Relaxed surfaces of AsCu11 (P-3m1)

Miller indices refer to the conventional cell with roughly a = 5.1 Å, c = 6.3 Å. A slab's termination, or an adsorbate's site, needn't be the most stable one. Unless it was free, the lattice is the bulk crystal's, which may come from another functional.

A (0001) slab (2 As and 22 Cu atoms), relaxed in RPBE with the first 8 atoms held:
24
Lattice="5.2535 0 0 -2.6268 4.5497 0 0 0 24.8251" pbc="T T F"
As 0 0 11.332
Cu 2.627 0 11.332
Cu -1.313 2.275 11.332
Cu 1.313 2.275 11.332
Cu 1.326 0.766 13.497
Cu 3.927 0.766 13.497
Cu 0 3.033 13.493
Cu 2.627 3.018 13.497
Cu 1.315 0.759 7.095
Cu 3.938 0.759 7.095
Cu 0 3.033 7.098
Cu 2.627 3.031 7.095
Cu 0 1.531 9.18
Cu 2.627 1.517 9.179
Cu -1.301 3.784 9.18
Cu 1.301 3.784 9.18
Cu 0 1.504 15.599
Cu 2.627 1.517 15.576
Cu -1.324 3.798 15.599
Cu 1.324 3.798 15.599
Cu 2.627 0.004 17.689
Cu 1.317 2.273 17.689
Cu 3.937 2.273 17.689
As 0 0 17.912

A (0001) slab with H added as an adsorbate (2 As, 22 Cu and 1 H atoms), relaxed in RPBE with the first 16 atoms held:
25
Lattice="5.2535 0 0 -2.6268 4.5497 0 0 0 24.8251" pbc="T T F"
As 0 0 5.663
Cu 2.627 0.004 5.886
Cu 1.317 2.273 5.886
Cu 3.937 2.273 5.886
Cu 0 1.504 7.976
Cu 2.627 1.517 7.999
Cu -1.324 3.798 7.976
Cu 1.324 3.798 7.976
Cu 1.326 0.766 10.078
Cu 3.927 0.766 10.078
Cu 0 3.033 10.082
Cu 2.627 3.018 10.078
As 0 0 12.243
Cu 2.627 0 12.243
Cu -1.313 2.275 12.243
Cu 1.313 2.275 12.243
Cu 2.627 1.537 14.383
Cu -1.299 3.809 14.365
Cu 1.299 3.809 14.365
Cu 0 1.565 14.48
Cu 2.627 3.061 16.418
Cu 1.313 0.784 16.521
Cu 3.941 0.784 16.521
Cu 0 3.079 16.516
H 2.627 0.044 17.405

A (0001) slab with H added as an adsorbate (2 As, 22 Cu and 1 H atoms), relaxed in RPBE with the first 16 atoms held:
25
Lattice="5.2535 0 0 -2.6268 4.5497 0 0 0 24.8251" pbc="T T F"
As 0 0 5.663
Cu 2.627 0.004 5.886
Cu 1.317 2.273 5.886
Cu 3.937 2.273 5.886
Cu 0 1.504 7.976
Cu 2.627 1.517 7.999
Cu -1.324 3.798 7.976
Cu 1.324 3.798 7.976
Cu 1.326 0.766 10.078
Cu 3.927 0.766 10.078
Cu 0 3.033 10.082
Cu 2.627 3.018 10.078
As 0 0 12.243
Cu 2.627 0 12.243
Cu -1.313 2.275 12.243
Cu 1.313 2.275 12.243
Cu 2.627 1.517 14.347
Cu 0 1.527 14.41
Cu -1.304 3.786 14.41
Cu 1.304 3.786 14.41
Cu 1.321 0.763 16.501
Cu 3.932 0.763 16.501
Cu 0 3.033 16.456
Cu 2.627 3.024 16.501
H 2.627 1.517 17.403

A (0001) slab with H added as an adsorbate (2 As, 22 Cu and 1 H atoms), relaxed in RPBE with the first 16 atoms held:
25
Lattice="5.2535 0 0 -2.6268 4.5497 0 0 0 24.8251" pbc="T T F"
As 0 0 5.663
Cu 2.627 0.004 5.886
Cu 1.317 2.273 5.886
Cu 3.937 2.273 5.886
Cu 0 1.504 7.976
Cu 2.627 1.517 7.999
Cu -1.324 3.798 7.976
Cu 1.324 3.798 7.976
Cu 1.326 0.766 10.078
Cu 3.927 0.766 10.078
Cu 0 3.033 10.082
Cu 2.627 3.018 10.078
As 0 0 12.243
Cu 2.627 0 12.243
Cu -1.313 2.275 12.243
Cu 1.313 2.275 12.243
Cu 0.003 1.535 14.37
Cu -1.296 3.785 14.37
Cu 1.303 3.785 14.369
Cu 2.63 1.518 14.484
Cu 0.006 3.037 16.419
Cu 1.312 0.758 16.527
Cu 3.952 0.758 16.527
Cu 2.633 3.044 16.527
H 0.005 0.003 17.414

A (0001) slab with H added as an adsorbate (2 As, 22 Cu and 1 H atoms), relaxed in RPBE with the first 16 atoms held:
25
Lattice="5.2535 0 0 -2.6268 4.5497 0 0 0 24.8251" pbc="T T F"
As 0 0 5.663
Cu 2.627 0.004 5.886
Cu 1.317 2.273 5.886
Cu 3.937 2.273 5.886
Cu 0 1.504 7.976
Cu 2.627 1.517 7.999
Cu -1.324 3.798 7.976
Cu 1.324 3.798 7.976
Cu 1.326 0.766 10.078
Cu 3.927 0.766 10.078
Cu 0 3.033 10.082
Cu 2.627 3.018 10.078
As 0 0 12.243
Cu 2.627 0 12.243
Cu -1.313 2.275 12.243
Cu 1.313 2.275 12.243
Cu 0 1.538 14.391
Cu 2.627 1.517 14.413
Cu -1.294 3.78 14.391
Cu 1.294 3.78 14.391
Cu 1.311 0.757 16.477
Cu 3.942 0.757 16.477
Cu 0 3.033 16.513
Cu 2.627 3.036 16.477
H 0 3.033 18.037

A (0001) slab with CH3 added as an adsorbate (2 As, 1 C, 22 Cu and 3 H atoms), relaxed in RPBE with the first 16 atoms held:
28
Lattice="5.2535 0 0 -2.6268 4.5497 0 0 0 24.8251" pbc="T T F"
As 0 0 5.663
Cu 2.627 0.004 5.886
Cu 1.317 2.273 5.886
Cu 3.937 2.273 5.886
Cu 0 1.504 7.976
Cu 2.627 1.517 7.999
Cu -1.324 3.798 7.976
Cu 1.324 3.798 7.976
Cu 1.326 0.766 10.078
Cu 3.927 0.766 10.078
Cu 0 3.033 10.082
Cu 2.627 3.018 10.078
As 0 0 12.243
Cu 2.627 0 12.243
Cu -1.313 2.275 12.243
Cu 1.313 2.275 12.243
Cu 2.627 1.532 14.378
Cu -1.291 3.82 14.361
Cu 1.291 3.82 14.361
Cu 0 1.57 14.526
Cu 2.627 3.071 16.355
Cu 1.338 0.782 16.537
Cu 3.916 0.782 16.537
Cu 0 3.104 16.527
C 2.627 0.058 18.264
H 1.744 0.563 18.697
H 3.51 0.563 18.697
H 0 3.582 18.678

A (0001) slab with CH3 added as an adsorbate (2 As, 1 C, 22 Cu and 3 H atoms), relaxed in RPBE with the first 16 atoms held:
28
Lattice="5.2535 0 0 -2.6268 4.5497 0 0 0 24.8251" pbc="T T F"
As 0 0 5.663
Cu 2.627 0.004 5.886
Cu 1.317 2.273 5.886
Cu 3.937 2.273 5.886
Cu 0 1.504 7.976
Cu 2.627 1.517 7.999
Cu -1.324 3.798 7.976
Cu 1.324 3.798 7.976
Cu 1.326 0.766 10.078
Cu 3.927 0.766 10.078
Cu 0 3.033 10.082
Cu 2.627 3.018 10.078
As 0 0 12.243
Cu 2.627 0 12.243
Cu -1.313 2.275 12.243
Cu 1.313 2.275 12.243
Cu 0 1.515 14.41
Cu 2.627 1.517 14.359
Cu -1.315 3.792 14.41
Cu 1.315 3.792 14.41
Cu 0 3.033 16.397
Cu 1.341 0.774 16.504
Cu 3.912 0.774 16.504
Cu 2.627 3.001 16.504
C 2.627 1.517 18.255
H 1.743 1.006 18.68
H 3.51 1.006 18.68
H 2.627 2.537 18.68

A (0001) slab with CH3 added as an adsorbate (2 As, 1 C, 22 Cu and 3 H atoms), relaxed in RPBE with the first 16 atoms held:
28
Lattice="5.2535 0 0 -2.6268 4.5497 0 0 0 24.8251" pbc="T T F"
As 0 0 5.663
Cu 2.627 0.004 5.886
Cu 1.317 2.273 5.886
Cu 3.937 2.273 5.886
Cu 0 1.504 7.976
Cu 2.627 1.517 7.999
Cu -1.324 3.798 7.976
Cu 1.324 3.798 7.976
Cu 1.326 0.766 10.078
Cu 3.927 0.766 10.078
Cu 0 3.033 10.082
Cu 2.627 3.018 10.078
As 0 0 12.243
Cu 2.627 0 12.243
Cu -1.313 2.275 12.243
Cu 1.313 2.275 12.243
Cu 2.627 1.517 14.381
Cu 0 1.555 14.404
Cu -1.28 3.772 14.404
Cu 1.28 3.772 14.404
Cu 1.316 0.76 16.429
Cu 3.938 0.76 16.429
Cu 2.627 3.03 16.429
Cu 0 3.033 16.729
C 0 3.033 18.743
H 0 2 19.112
H -0.895 3.55 19.112
H 0.895 3.55 19.112
